Relaxed structures: TaSe4

Films of TaSe4 with (110) faces were cut to different thicknesses. Each has the bulk's composition, and bare surfaces. The in-plane lattice was held at the bulk's, and all atoms relaxed.

The (110) surface of TaSe4 (P4/mcc), 8.3 Å film, relaxed in r2SCAN:
20
Lattice="6.4316 0 0 0 8.4409 0 0 0 21.1035" pbc="T T F"
Se 0 3.802 6.524
Se 3.216 4.639 6.524
Se 3.216 2.444 7.319
Se 0 5.997 7.319
Ta 1.608 4.22 8.587
Ta 4.824 4.22 8.587
Se 0 2.254 9.265
Se 3.216 6.187 9.265
Se 3.216 0.888 10.537
Se 0 7.553 10.537
Se 3.216 3.333 10.567
Se 0 5.108 10.567
Se 0 1.967 11.839
Se 3.216 6.474 11.839
Ta 1.608 0 12.516
Ta 4.824 0 12.516
Se 3.216 1.776 13.784
Se 0 6.665 13.784
Se 0 0.419 14.579
Se 3.216 8.022 14.579

The (110) surface of TaSe4 (P4/mcc), 8.3 Å film, relaxed in PBEsol:
20
Lattice="6.3557 0 0 0 8.3339 0 0 0 21.1035" pbc="T T F"
Se 0 3.711 6.714
Se 3.178 4.623 6.714
Se 3.178 2.394 7.583
Se 0 5.94 7.583
Ta 1.589 4.167 8.756
Ta 4.767 4.167 8.756
Se 0 2.135 9.333
Se 3.178 6.199 9.333
Se 3.178 0.87 10.355
Se 0 7.464 10.355
Se 3.178 3.297 10.749
Se 0 5.037 10.749
Se 0 2.032 11.771
Se 3.178 6.302 11.771
Ta 1.589 0 12.348
Ta 4.767 0 12.348
Se 3.178 1.773 13.52
Se 0 6.561 13.52
Se 0 0.456 14.389
Se 3.178 7.878 14.389

The (110) surface of TaSe4 (P4/mcc), 12.5 Å film, relaxed in r2SCAN:
30
Lattice="6.4316 0 0 0 8.4409 0 0 0 25.2709" pbc="T T F"
Se 0 3.802 6.527
Se 3.216 4.639 6.527
Se 3.216 2.441 7.33
Se 0 6 7.33
Ta 1.608 4.22 8.58
Ta 4.824 4.22 8.58
Se 0 2.186 9.218
Se 3.216 6.255 9.218
Se 3.216 3.403 10.56
Se 0 5.038 10.56
Se 3.216 0.911 10.668
Se 0 7.53 10.668
Se 0 1.929 11.761
Se 3.216 6.512 11.761
Ta 1.608 0 12.635
Ta 4.824 0 12.635
Se 3.216 1.929 13.51
Se 0 6.512 13.51
Se 0 0.911 14.603
Se 3.216 7.53 14.603
Se 0 3.403 14.711
Se 3.216 5.038 14.711
Se 3.216 2.186 16.053
Se 0 6.255 16.053
Ta 1.608 4.22 16.69
Ta 4.824 4.22 16.69
Se 0 2.441 17.941
Se 3.216 6 17.941
Se 3.216 3.802 18.744
Se 0 4.639 18.744

The (110) surface of TaSe4 (P4/mcc), 12.5 Å film, relaxed in PBEsol:
30
Lattice="6.3557 0 0 0 8.3339 0 0 0 25.2709" pbc="T T F"
Se 0 3.741 6.602
Se 3.178 4.593 6.602
Se 3.178 2.387 7.428
Se 0 5.947 7.428
Ta 1.589 4.167 8.641
Ta 4.767 4.167 8.641
Se 0 2.132 9.253
Se 3.178 6.202 9.253
Se 3.178 3.371 10.622
Se 0 4.963 10.622
Se 3.178 0.881 10.675
Se 0 7.453 10.675
Se 0 1.934 11.779
Se 3.178 6.4 11.779
Ta 1.589 0 12.635
Ta 4.767 0 12.635
Se 3.178 1.934 13.492
Se 0 6.4 13.492
Se 0 0.881 14.596
Se 0 3.371 14.649
Se 3.178 4.963 14.649
Se 3.178 7.453 14.596
Se 3.178 2.132 16.018
Se 0 6.202 16.018
Ta 1.589 4.167 16.63
Ta 4.767 4.167 16.63
Se 0 2.387 17.843
Se 3.178 5.947 17.843
Se 3.178 3.741 18.669
Se 0 4.593 18.669

The (110) surface of TaSe4 (P4/mcc), 16.7 Å film, relaxed in r2SCAN:
40
Lattice="6.4316 0 0 0 8.4409 0 0 0 29.4382" pbc="T T F"
Se 0 3.806 6.466
Se 3.216 4.635 6.466
Se 3.216 2.44 7.265
Se 0 6.001 7.265
Ta 1.608 4.22 8.523
Ta 4.824 4.22 8.523
Se 0 2.217 9.208
Se 3.216 6.224 9.208
Se 3.216 3.385 10.495
Se 0 5.056 10.495
Se 3.216 0.898 10.599
Se 0 7.543 10.599
Se 0 1.944 11.765
Se 3.216 6.497 11.765
Ta 1.608 0 12.58
Ta 4.824 0 12.58
Se 3.216 1.975 13.454
Se 0 6.466 13.454
Se 0 0.836 14.544
Se 3.216 7.605 14.544
Se 0 3.385 14.894
Se 3.216 5.056 14.894
Se 3.216 2.246 15.984
Se 0 6.195 15.984
Ta 1.608 4.22 16.858
Ta 4.824 4.22 16.858
Se 0 2.277 17.673
Se 3.216 6.164 17.673
Se 3.216 3.323 18.84
Se 0 5.118 18.84
Se 3.216 0.835 18.943
Se 0 7.605 18.943
Se 0 2.003 20.23
Se 3.216 6.438 20.23
Ta 1.608 0 20.915
Ta 4.824 0 20.915
Se 3.216 1.781 22.173
Se 0 6.66 22.173
Se 0 0.415 22.972
Se 3.216 8.026 22.972

The (110) surface of TaSe4 (P4/mcc), 16.7 Å film, relaxed in PBEsol:
40
Lattice="6.3557 0 0 0 8.3339 0 0 0 29.4382" pbc="T T F"
Se 0 3.75 6.578
Se 3.178 4.584 6.578
Se 3.178 2.382 7.412
Se 0 5.952 7.412
Ta 1.589 4.167 8.621
Ta 4.767 4.167 8.621
Se 0 2.158 9.283
Se 3.178 6.176 9.283
Se 3.178 0.873 10.619
Se 3.178 3.357 10.599
Se 0 4.977 10.599
Se 0 7.461 10.619
Se 0 1.954 11.809
Se 3.178 6.38 11.809
Ta 1.589 0 12.594
Ta 4.767 0 12.594
Se 3.178 1.965 13.45
Se 0 6.368 13.45
Se 0 0.809 14.551
Se 3.178 7.525 14.551
Se 0 3.358 14.887
Se 3.178 4.976 14.887
Se 3.178 2.201 15.988
Se 0 6.132 15.988
Ta 1.589 4.167 16.845
Ta 4.767 4.167 16.845
Se 0 2.213 17.629
Se 3.178 6.121 17.629
Se 3.178 0.81 18.839
Se 3.178 3.294 18.819
Se 0 5.04 18.819
Se 0 7.524 18.839
Se 0 2.009 20.155
Se 3.178 6.325 20.155
Ta 1.589 0 20.817
Ta 4.767 0 20.817
Se 3.178 1.785 22.026
Se 0 6.549 22.026
Se 0 0.417 22.86
Se 3.178 7.917 22.86
